Relaxed structures from a DFT study of the reaction Ge (adatom) + Al (top layer) → Ge (top layer) + Al (adatom) (an adatom's exchange into the top layer) on clean AlN(11-20)

They can include metastable forms and reference structures, such as a clean host or a free molecule. Learned potentials proposed many of the starting structures, and made any amorphous part.

A slab (Al40GeH16N40), relaxed in r2SCAN+rVV10 with the first 32 atoms held:
97
Lattice="10.7519 0 0 0 9.9456 0 0 0 22.5" pbc="T T F"
H 3.729 1.994 6
H 9.105 1.994 6
H 1.647 4.48 6
H 7.022 4.48 6
H 3.729 6.966 6
H 9.105 6.966 6
H 1.647 9.453 6
H 7.022 9.453 6
H 1.376 2.213 6.469
H 6.752 2.213 6.469
H 4 4.699 6.469
H 9.376 4.699 6.469
H 1.376 7.186 6.469
H 6.752 7.186 6.469
H 4 9.672 6.469
H 9.376 9.672 6.469
Al 0.896 0 7.3
Al 6.272 0 7.3
N 0.896 1.898 7.3
N 6.272 1.898 7.3
Al 4.48 2.486 7.3
Al 9.856 2.486 7.3
N 4.48 4.385 7.3
N 9.856 4.385 7.3
Al 0.896 4.973 7.3
Al 6.272 4.973 7.3
N 0.896 6.871 7.3
N 6.272 6.871 7.3
Al 4.48 7.459 7.3
Al 9.856 7.459 7.3
N 4.48 9.357 7.3
N 9.856 9.357 7.3
Al 3.561 0.022 8.847
Al 8.933 0.018 8.845
Al 1.819 2.508 8.844
Al 7.187 2.511 8.848
Al 3.563 4.997 8.848
Al 8.933 4.999 8.839
Al 1.815 7.483 8.843
Al 7.191 7.478 8.846
N 3.599 1.911 8.865
N 8.972 1.908 8.863
N 1.78 4.396 8.862
N 7.151 4.4 8.871
N 3.594 6.884 8.861
N 8.98 6.885 8.873
N 1.777 9.372 8.863
N 7.153 9.368 8.862
Al 0.885 0.021 10.392
Al 6.259 0.015 10.395
N 0.914 1.918 10.396
N 6.282 1.914 10.392
Al 4.487 2.505 10.402
Al 9.87 2.482 10.39
N 4.454 4.402 10.401
N 9.86 4.385 10.389
Al 0.9 4.996 10.389
Al 6.247 4.989 10.418
N 0.908 6.89 10.39
N 6.273 6.887 10.379
Al 4.479 7.473 10.4
Al 9.871 7.486 10.421
N 4.462 9.376 10.397
N 9.843 9.384 10.397
Al 8.915 4.992 11.89
Al 3.572 0.013 11.999
N 3.584 1.91 11.975
N 8.961 1.898 11.969
Al 1.806 2.487 12.001
Al 7.168 2.49 11.995
N 1.783 4.386 11.975
N 7.163 4.382 11.961
Al 3.598 4.984 12.023
N 3.552 6.879 11.962
N 8.957 6.87 11.95
Al 1.773 7.489 11.987
Al 7.165 7.459 11.975
N 1.787 9.378 11.958
N 7.166 9.358 11.955
Al 8.946 9.922 12
Al 0.736 0.092 13.319
Al 6.108 0.087 13.324
Al 4.649 2.605 13.337
Al 9.987 2.576 13.323
Al 0.766 5.118 13.304
Al 4.619 7.566 13.311
N 6.248 6.867 13.44
N 0.864 1.877 13.487
N 6.273 1.855 13.479
N 4.51 4.371 13.503
N 9.822 4.398 13.54
Al 6.211 5.05 13.516
N 0.858 6.883 13.471
N 4.462 9.336 13.49
N 9.861 9.305 13.493
Ge 9.816 7.46 13.72
Al 8.601 5.374 14.721
